Relaxed structures from a DFT study of CHF3 adsorbed on hydroxylated wurtzite ZnO(10-10), with 3.0 terminal OH, 3.0 bridging OH and 3.0 H2O per nm²

They can include metastable forms and reference structures, such as a clean host or a free molecule. Learned potentials proposed many of the starting structures, and made any amorphous part.

A slab (CF3H33O80Zn64), relaxed in r2SCAN+rVV10 with the first 88 atoms held:
181
Lattice="12.9027 0 0 0 10.3924 0 0 0 31" pbc="T T F"
H 1.854 4.167 5.003
H 8.318 4.17 5.008
H 1.847 9.373 5
H 8.319 9.37 5.009
H 6.069 4.037 5.57
H 12.515 4.037 5.569
H 6.075 9.238 5.571
H 12.517 9.236 5.568
O 1.286 4.003 5.761
O 5.088 4.026 5.765
O 7.744 4.007 5.762
O 11.533 4.026 5.764
O 1.282 9.206 5.76
O 5.092 9.226 5.764
O 7.747 9.205 5.763
O 11.533 9.224 5.76
H 4.942 3.122 6.176
H 11.389 3.121 6.174
H 4.946 8.321 6.171
H 11.388 8.32 6.169
H 1.544 2.453 6.562
H 7.999 2.456 6.565
H 1.546 7.647 6.561
H 8.002 7.651 6.565
O 4.84 1.925 7.349
O 11.291 1.925 7.347
Zn 1.596 5.087 7.326
Zn 8.048 5.091 7.327
O 4.841 7.121 7.347
O 11.292 7.121 7.347
Zn 1.595 10.286 7.326
Zn 8.048 10.287 7.33
Zn 4.858 0.016 7.388
Zn 11.307 0.016 7.384
O 1.598 1.899 7.387
O 8.049 1.902 7.389
Zn 4.857 5.213 7.388
Zn 11.308 5.212 7.388
O 1.599 7.095 7.386
O 8.051 7.097 7.39
Zn 3.285 2.573 8.286
Zn 6.37 2.577 8.334
Zn 9.738 2.574 8.288
Zn 12.822 2.575 8.333
O 3.223 4.545 8.29
O 9.675 4.546 8.292
Zn 3.287 7.769 8.285
Zn 6.372 7.772 8.333
Zn 9.739 7.77 8.288
Zn 12.823 7.772 8.332
O 3.223 9.742 8.289
O 9.676 9.742 8.292
O 0.008 4.541 8.365
O 6.46 4.542 8.366
O 0.007 9.737 8.365
O 6.46 9.737 8.367
O 3.217 1.942 10.145
O 9.669 1.943 10.146
O 3.217 7.139 10.144
O 9.669 7.139 10.147
O 0 1.941 10.18
O 6.451 1.942 10.181
Zn 0.002 5.164 10.217
Zn 3.221 5.161 10.169
Zn 6.453 5.164 10.218
Zn 9.673 5.161 10.171
O 0 7.138 10.18
O 6.451 7.138 10.181
Zn 0.001 10.359 10.217
Zn 3.221 10.357 10.169
Zn 6.452 10.36 10.218
Zn 9.673 10.357 10.171
Zn 1.617 2.58 11.08
Zn 4.825 2.575 11.082
Zn 8.068 2.58 11.08
Zn 11.278 2.576 11.082
O 1.624 4.546 11.136
O 4.824 4.545 11.131
O 8.075 4.546 11.136
O 11.277 4.545 11.132
Zn 1.617 7.777 11.079
Zn 4.826 7.771 11.081
Zn 8.068 7.777 11.08
Zn 11.279 7.772 11.082
O 1.623 9.742 11.136
O 4.824 9.74 11.131
O 8.075 9.743 11.136
O 11.276 9.74 11.132
O 1.598 1.962 12.951
O 4.845 1.959 12.957
O 8.049 1.961 12.952
O 11.293 1.958 12.954
Zn 1.607 5.192 12.987
Zn 4.843 5.185 12.983
Zn 8.057 5.189 12.991
Zn 11.291 5.184 12.983
O 1.598 7.16 12.952
O 4.843 7.157 12.957
O 8.047 7.158 12.953
O 11.293 7.156 12.957
Zn 1.609 10.386 12.989
Zn 4.843 10.379 12.985
Zn 8.058 10.385 12.991
Zn 11.291 10.378 12.985
Zn 3.217 2.583 13.87
Zn 6.452 2.579 13.917
Zn 9.668 2.582 13.876
Zn 12.898 2.58 13.912
O 0.003 4.558 13.924
O 3.221 4.556 13.899
O 6.45 4.558 13.933
O 9.672 4.554 13.899
Zn 3.217 7.783 13.874
Zn 6.449 7.775 13.92
Zn 9.666 7.778 13.878
Zn 12.899 7.776 13.915
O 0.003 9.753 13.925
O 3.223 9.755 13.905
O 6.452 9.754 13.933
O 9.672 9.75 13.903
O 3.209 1.963 15.72
O 9.663 1.953 15.72
Zn 3.294 5.197 15.739
Zn 9.751 5.19 15.746
O 3.212 7.162 15.724
O 9.658 7.154 15.724
O 6.449 1.966 15.796
O 12.897 1.962 15.787
Zn 6.384 5.185 15.794
Zn 12.83 5.188 15.782
O 6.442 7.159 15.797
O 12.897 7.16 15.792
Zn 3.303 10.39 15.751
Zn 6.388 10.383 15.794
Zn 9.749 10.381 15.752
Zn 12.833 10.382 15.784
Zn 1.615 2.512 16.749
Zn 4.817 2.634 16.683
Zn 11.264 2.629 16.698
O 1.618 4.519 16.687
O 4.82 4.546 16.74
O 8.075 4.508 16.675
O 11.284 4.537 16.728
Zn 4.816 7.844 16.7
Zn 11.262 7.824 16.702
O 1.62 9.713 16.692
O 8.07 9.702 16.695
O 11.286 9.732 16.73
O 4.832 9.752 16.746
Zn 8.079 2.505 16.77
Zn 1.619 7.705 16.757
Zn 8.07 7.697 16.771
H 1.664 5.075 17.51
H 8.122 5.052 17.507
H 1.668 10.264 17.517
H 8.127 10.261 17.518
H 11.197 0.54 17.91
H 4.731 0.578 17.944
H 4.711 5.744 17.855
H 11.18 5.733 17.911
O 1.927 1.445 18.325
O 8.405 1.396 18.312
O 11.048 1.443 18.319
O 4.558 1.484 18.333
O 1.927 6.619 18.323
O 4.577 6.634 18.308
O 8.38 6.6 18.321
O 11.031 6.636 18.321
H 10.062 1.447 18.505
H 3.568 1.477 18.505
H 10.048 6.642 18.517
H 3.594 6.655 18.5
H 1.347 1.6 19.076
H 7.863 1.596 19.08
H 7.804 6.728 19.08
H 1.355 6.786 19.077
F 6.704 3.761 19.155
H 4.774 4.057 19.614
C 5.754 3.988 20.087
F 6.071 5.122 20.719
F 5.801 2.987 20.97

A slab (CF3H33O80Zn64), relaxed in r2SCAN+rVV10 with the first 88 atoms held:
181
Lattice="12.9027 0 0 0 10.3924 0 0 0 31" pbc="T T F"
H 1.854 4.167 5.003
H 8.318 4.17 5.008
H 1.847 9.373 5
H 8.319 9.37 5.009
H 6.069 4.037 5.57
H 12.515 4.037 5.569
H 6.075 9.238 5.571
H 12.517 9.236 5.568
O 1.286 4.003 5.761
O 5.088 4.026 5.765
O 7.744 4.007 5.762
O 11.533 4.026 5.764
O 1.282 9.206 5.76
O 5.092 9.226 5.764
O 7.747 9.205 5.763
O 11.533 9.224 5.76
H 4.942 3.122 6.176
H 11.389 3.121 6.174
H 4.946 8.321 6.171
H 11.388 8.32 6.169
H 1.544 2.453 6.562
H 7.999 2.456 6.565
H 1.546 7.647 6.561
H 8.002 7.651 6.565
O 4.84 1.925 7.349
O 11.291 1.925 7.347
Zn 1.596 5.087 7.326
Zn 8.048 5.091 7.327
O 4.841 7.121 7.347
O 11.292 7.121 7.347
Zn 1.595 10.286 7.326
Zn 8.048 10.287 7.33
Zn 4.858 0.016 7.388
Zn 11.307 0.016 7.384
O 1.598 1.899 7.387
O 8.049 1.902 7.389
Zn 4.857 5.213 7.388
Zn 11.308 5.212 7.388
O 1.599 7.095 7.386
O 8.051 7.097 7.39
Zn 3.285 2.573 8.286
Zn 6.37 2.577 8.334
Zn 9.738 2.574 8.288
Zn 12.822 2.575 8.333
O 3.223 4.545 8.29
O 9.675 4.546 8.292
Zn 3.287 7.769 8.285
Zn 6.372 7.772 8.333
Zn 9.739 7.77 8.288
Zn 12.823 7.772 8.332
O 3.223 9.742 8.289
O 9.676 9.742 8.292
O 0.008 4.541 8.365
O 6.46 4.542 8.366
O 0.007 9.737 8.365
O 6.46 9.737 8.367
O 3.217 1.942 10.145
O 9.669 1.943 10.146
O 3.217 7.139 10.144
O 9.669 7.139 10.147
O 0 1.941 10.18
O 6.451 1.942 10.181
Zn 0.002 5.164 10.217
Zn 3.221 5.161 10.169
Zn 6.453 5.164 10.218
Zn 9.673 5.161 10.171
O 0 7.138 10.18
O 6.451 7.138 10.181
Zn 0.001 10.359 10.217
Zn 3.221 10.357 10.169
Zn 6.452 10.36 10.218
Zn 9.673 10.357 10.171
Zn 1.617 2.58 11.08
Zn 4.825 2.575 11.082
Zn 8.068 2.58 11.08
Zn 11.278 2.576 11.082
O 1.624 4.546 11.136
O 4.824 4.545 11.131
O 8.075 4.546 11.136
O 11.277 4.545 11.132
Zn 1.617 7.777 11.079
Zn 4.826 7.771 11.081
Zn 8.068 7.777 11.08
Zn 11.279 7.772 11.082
O 1.623 9.742 11.136
O 4.824 9.74 11.131
O 8.075 9.743 11.136
O 11.276 9.74 11.132
O 1.596 1.962 12.953
O 4.841 1.96 12.956
O 8.05 1.964 12.953
O 11.295 1.96 12.957
Zn 1.606 5.189 12.991
Zn 4.838 5.183 12.984
Zn 8.06 5.19 12.989
Zn 11.296 5.184 12.985
O 1.597 7.158 12.951
O 4.84 7.155 12.954
O 8.049 7.159 12.951
O 11.297 7.157 12.958
Zn 1.606 10.386 12.99
Zn 4.839 10.38 12.982
Zn 8.057 10.388 12.987
Zn 11.295 10.38 12.984
Zn 3.215 2.583 13.877
Zn 6.447 2.58 13.914
Zn 9.67 2.586 13.874
Zn 12.901 2.58 13.921
O 0.002 4.558 13.935
O 3.22 4.555 13.904
O 6.454 4.557 13.923
O 9.675 4.558 13.903
Zn 0.002 7.776 13.921
Zn 3.215 7.778 13.878
Zn 6.446 7.777 13.91
Zn 9.669 7.78 13.87
O 0.001 9.754 13.932
O 3.221 9.751 13.899
O 6.452 9.754 13.924
O 9.671 9.752 13.897
Zn 9.744 0.004 15.738
O 3.209 1.958 15.723
O 9.664 1.969 15.725
Zn 9.755 5.188 15.749
O 3.208 7.153 15.723
O 9.66 7.154 15.719
Zn 3.3 10.386 15.745
O 6.447 1.965 15.791
O 12.895 1.964 15.799
Zn 3.298 5.189 15.752
Zn 6.381 5.186 15.781
Zn 12.838 5.186 15.797
O -0.001 7.16 15.801
O 6.444 7.159 15.786
Zn 6.378 10.385 15.781
Zn 12.835 10.382 15.794
Zn 4.812 2.629 16.701
Zn 11.268 2.64 16.707
O 1.62 4.509 16.697
O 4.835 4.537 16.729
O 8.07 4.515 16.69
O 11.283 4.551 16.75
Zn 8.067 7.71 16.743
Zn 4.812 7.827 16.698
Zn 11.265 7.832 16.679
O 1.625 9.707 16.678
O 4.833 9.735 16.729
O 8.068 9.715 16.685
O 11.269 9.741 16.725
Zn 1.622 2.504 16.768
Zn 8.07 2.507 16.758
Zn 1.625 7.704 16.779
H 1.678 5.066 17.52
H 8.117 5.066 17.514
H 1.675 10.257 17.506
H 8.117 10.27 17.509
H 4.733 0.539 17.91
H 11.179 0.536 17.887
H 4.75 5.737 17.908
H 11.177 5.762 17.931
O 1.938 1.411 18.32
O 4.587 1.442 18.321
O 8.379 1.421 18.323
O 11.038 1.433 18.32
O 1.961 6.594 18.318
O 4.601 6.64 18.318
O 8.376 6.643 18.323
O 10.999 6.667 18.327
H 10.056 1.449 18.512
H 3.604 1.451 18.516
H 3.613 6.644 18.503
H 10.005 6.66 18.487
H 1.357 1.539 19.075
H 7.803 1.583 19.075
H 1.436 6.782 19.101
H 7.793 6.797 19.071
F 0.149 9.091 19.097
H 11.346 8.519 19.985
C 12.387 8.741 20.214
F 0.098 7.662 20.728
F 12.499 9.742 21.09

A slab (CF3H33O80Zn64), relaxed in r2SCAN+rVV10 with the first 88 atoms held:
181
Lattice="12.9027 0 0 0 10.3924 0 0 0 31" pbc="T T F"
H 1.854 4.167 5.003
H 8.318 4.17 5.008
H 1.847 9.373 5
H 8.319 9.37 5.009
H 6.069 4.037 5.57
H 12.515 4.037 5.569
H 6.075 9.238 5.571
H 12.517 9.236 5.568
O 1.286 4.003 5.761
O 5.088 4.026 5.765
O 7.744 4.007 5.762
O 11.533 4.026 5.764
O 1.282 9.206 5.76
O 5.092 9.226 5.764
O 7.747 9.205 5.763
O 11.533 9.224 5.76
H 4.942 3.122 6.176
H 11.389 3.121 6.174
H 4.946 8.321 6.171
H 11.388 8.32 6.169
H 1.544 2.453 6.562
H 7.999 2.456 6.565
H 1.546 7.647 6.561
H 8.002 7.651 6.565
O 4.84 1.925 7.349
O 11.291 1.925 7.347
Zn 1.596 5.087 7.326
Zn 8.048 5.091 7.327
O 4.841 7.121 7.347
O 11.292 7.121 7.347
Zn 1.595 10.286 7.326
Zn 8.048 10.287 7.33
Zn 4.858 0.016 7.388
Zn 11.307 0.016 7.384
O 1.598 1.899 7.387
O 8.049 1.902 7.389
Zn 4.857 5.213 7.388
Zn 11.308 5.212 7.388
O 1.599 7.095 7.386
O 8.051 7.097 7.39
Zn 3.285 2.573 8.286
Zn 6.37 2.577 8.334
Zn 9.738 2.574 8.288
Zn 12.822 2.575 8.333
O 3.223 4.545 8.29
O 9.675 4.546 8.292
Zn 3.287 7.769 8.285
Zn 6.372 7.772 8.333
Zn 9.739 7.77 8.288
Zn 12.823 7.772 8.332
O 3.223 9.742 8.289
O 9.676 9.742 8.292
O 0.008 4.541 8.365
O 6.46 4.542 8.366
O 0.007 9.737 8.365
O 6.46 9.737 8.367
O 3.217 1.942 10.145
O 9.669 1.943 10.146
O 3.217 7.139 10.144
O 9.669 7.139 10.147
O 0 1.941 10.18
O 6.451 1.942 10.181
Zn 0.002 5.164 10.217
Zn 3.221 5.161 10.169
Zn 6.453 5.164 10.218
Zn 9.673 5.161 10.171
O 0 7.138 10.18
O 6.451 7.138 10.181
Zn 0.001 10.359 10.217
Zn 3.221 10.357 10.169
Zn 6.452 10.36 10.218
Zn 9.673 10.357 10.171
Zn 1.617 2.58 11.08
Zn 4.825 2.575 11.082
Zn 8.068 2.58 11.08
Zn 11.278 2.576 11.082
O 1.624 4.546 11.136
O 4.824 4.545 11.131
O 8.075 4.546 11.136
O 11.277 4.545 11.132
Zn 1.617 7.777 11.079
Zn 4.826 7.771 11.081
Zn 8.068 7.777 11.08
Zn 11.279 7.772 11.082
O 1.623 9.742 11.136
O 4.824 9.74 11.131
O 8.075 9.743 11.136
O 11.276 9.74 11.132
O 1.597 1.963 12.953
O 4.841 1.959 12.956
O 8.049 1.963 12.953
O 11.295 1.961 12.958
Zn 1.609 5.191 12.988
Zn 4.84 5.184 12.984
Zn 8.056 5.191 12.988
Zn 11.293 5.183 12.985
O 1.599 7.16 12.951
O 4.841 7.157 12.957
O 8.047 7.16 12.952
O 11.294 7.156 12.956
Zn 1.608 10.387 12.989
Zn 4.839 10.379 12.984
Zn 8.058 10.387 12.988
Zn 11.294 10.381 12.984
Zn 3.216 2.583 13.877
Zn 6.448 2.581 13.914
Zn 9.669 2.584 13.876
Zn 12.901 2.58 13.92
O 0.004 4.558 13.924
O 3.222 4.556 13.903
O 6.452 4.559 13.928
O 9.67 4.556 13.897
Zn 3.216 7.78 13.877
Zn 6.447 7.777 13.917
Zn 9.668 7.78 13.872
Zn 12.901 7.777 13.914
O 0.002 9.756 13.93
O 3.22 9.753 13.906
O 6.452 9.754 13.926
O 9.673 9.753 13.899
O 3.21 1.96 15.725
O 9.663 1.957 15.724
Zn 3.299 5.192 15.75
Zn 9.746 5.196 15.741
O 3.209 7.157 15.725
O 9.659 7.161 15.721
Zn 9.749 10.384 15.744
O 6.448 1.964 15.791
O 12.899 1.964 15.8
Zn 6.382 5.189 15.788
Zn 12.837 5.189 15.784
O 6.445 7.162 15.794
O 12.898 7.163 15.791
Zn 3.298 10.389 15.753
Zn 6.381 10.384 15.785
Zn 12.835 10.385 15.789
Zn 4.815 2.634 16.697
Zn 11.266 2.637 16.701
O 1.619 4.517 16.689
O 4.832 4.543 16.734
O 8.069 4.517 16.692
O 11.279 4.543 16.71
Zn 4.813 7.829 16.702
Zn 11.265 7.827 16.696
O 1.618 9.711 16.7
O 4.832 9.738 16.734
O 8.069 9.71 16.69
O 11.281 9.738 16.735
Zn 1.621 2.514 16.766
Zn 8.073 2.512 16.754
Zn 1.619 7.701 16.764
Zn 8.071 7.702 16.762
H 1.666 5.07 17.514
H 8.127 5.07 17.516
H 1.667 10.258 17.526
H 8.116 10.264 17.514
H 4.741 0.546 17.912
H 11.166 0.523 17.891
H 4.728 5.739 17.912
H 11.192 5.735 17.906
O 1.944 1.435 18.33
O 4.595 1.45 18.322
O 8.379 1.427 18.321
O 11.011 1.423 18.317
O 1.925 6.615 18.324
O 4.581 6.642 18.324
O 8.389 6.621 18.325
O 11.049 6.639 18.315
H 10.018 1.439 18.483
H 3.611 1.463 18.509
H 10.07 6.646 18.52
H 3.6 6.651 18.519
H 7.816 1.602 19.08
H 1.409 1.656 19.096
H 1.338 6.752 19.072
H 7.816 6.775 19.08
F 12.714 3.767 19.332
F 10.577 3.969 19.702
C 11.734 3.561 20.235
H 11.681 2.506 20.497
F 11.996 4.323 21.302
